Relaxed structures: PbSnO3/CaSnO3 on NdScO3(001)

Each layer is strained to the substrate's lattice, and an alloy is one ordered cell. In a superlattice, the layers' middles were held while the interfaces relaxed.

A superlattice of the two layers (Ca11O72Pb13Sn24), relaxed in r2SCAN:
120
Lattice="5.683 0 0 0 5.683 0 0 0 48.3477" pbc="T T T"
O 4.023 1.189 0.369
O 4.501 4.031 0.369
Ca 5.639 2.575 1.941
Ca 2.886 5.416 1.941
O 0.561 0.206 1.958
O 2.28 3.048 1.958
O 3.982 1.147 3.488
O 4.543 3.988 3.488
Sn 2.848 2.839 3.911
Sn 5.677 5.681 3.911
O 1.145 1.685 4.32
O 1.697 4.526 4.32
Ca 2.776 0.271 5.86
O 3.435 2.617 5.864
Ca 0.065 3.112 5.86
O 5.09 5.458 5.864
O 1.147 1.686 7.401
O 1.695 4.527 7.401
Sn 0 0 7.818
Sn 2.841 2.841 7.818
O 3.988 1.156 8.234
O 4.536 3.997 8.234
O 0.591 0.222 9.772
Ca 5.621 2.569 9.772
O 2.251 3.064 9.772
Ca 2.904 5.411 9.772
O 3.988 1.156 11.31
O 4.536 3.997 11.31
Sn 0 0 11.726
Sn 2.841 2.841 11.726
O 1.147 1.686 12.143
O 1.695 4.527 12.143
Ca 2.779 0.272 13.681
O 3.432 2.619 13.681
Ca 0.062 3.114 13.681
O 5.092 5.461 13.681
O 1.149 1.684 15.209
O 1.697 4.531 15.229
Sn 5.681 0.006 15.635
Sn 2.842 2.837 15.635
O 3.986 1.152 16.051
O 4.536 4 16.06
O 0.582 0.232 17.591
Ca 5.621 2.595 17.618
O 2.258 3.046 17.587
Ca 2.899 5.398 17.58
O 3.991 1.178 19.132
O 4.485 4.038 19.153
Sn 5.674 0.014 19.542
Sn 2.82 2.82 19.554
O 1.083 1.737 19.937
O 1.635 4.488 19.887
O 3.361 2.824 21.548
Pb 2.807 0.096 21.56
Ca 0.041 3.102 21.583
O 5.278 5.491 21.553
O 1.15 1.687 23.234
O 1.591 4.434 23.26
Sn 5.676 0.025 23.575
Sn 2.846 2.837 23.56
O 4.495 4.038 23.83
O 4.032 1.203 23.874
O 0.348 0.023 25.627
Pb 5.666 2.778 25.612
O 2.5 2.866 25.624
Pb 2.868 5.587 25.668
O 4.041 1.202 27.468
O 4.471 4.057 27.457
Sn 0.007 0.003 27.694
Sn 2.834 2.839 27.691
O 1.21 1.628 27.944
O 1.637 4.474 27.928
Pb 2.846 0.093 29.762
O 3.164 2.808 29.758
Pb 5.68 2.932 29.764
O 5.363 5.65 29.759
O 1.191 1.647 31.611
O 1.651 4.489 31.611
Sn 0 0 31.825
Sn 2.841 2.841 31.825
O 4.032 1.194 32.039
O 4.492 4.036 32.039
O 0.318 0.04 33.89
Pb 0.009 2.741 33.89
O 2.523 2.882 33.89
Pb 2.833 5.582 33.89
O 4.032 1.194 35.741
O 4.492 4.036 35.741
Sn 0 0 35.956
Sn 2.841 2.841 35.956
O 1.191 1.647 36.17
O 1.651 4.489 36.17
Pb 2.85 0.101 38.021
O 3.16 2.801 38.021
Pb 5.674 2.942 38.021
O 5.365 5.643 38.021
O 1.193 1.647 39.866
O 1.649 4.489 39.866
Sn 0.003 0.003 40.088
Sn 2.838 2.844 40.088
O 4.037 1.201 40.305
O 4.488 4.042 40.305
Pb 5.678 2.754 42.146
Pb 2.846 5.596 42.146
O 0.326 0.037 42.151
O 2.516 2.878 42.151
O 4.065 1.234 43.957
O 4.46 4.075 43.957
Sn 5.676 0.005 44.215
Sn 2.848 2.846 44.215
O 1.212 1.634 44.454
O 1.63 4.475 44.454
Pb 2.817 0.071 46.263
O 3.193 2.837 46.285
Pb 0.025 2.912 46.263
O 5.332 5.679 46.285
O 1.136 1.702 48.057
O 1.706 4.544 48.057
Sn 2.834 2.829 48.34
Sn 0.007 5.671 48.34
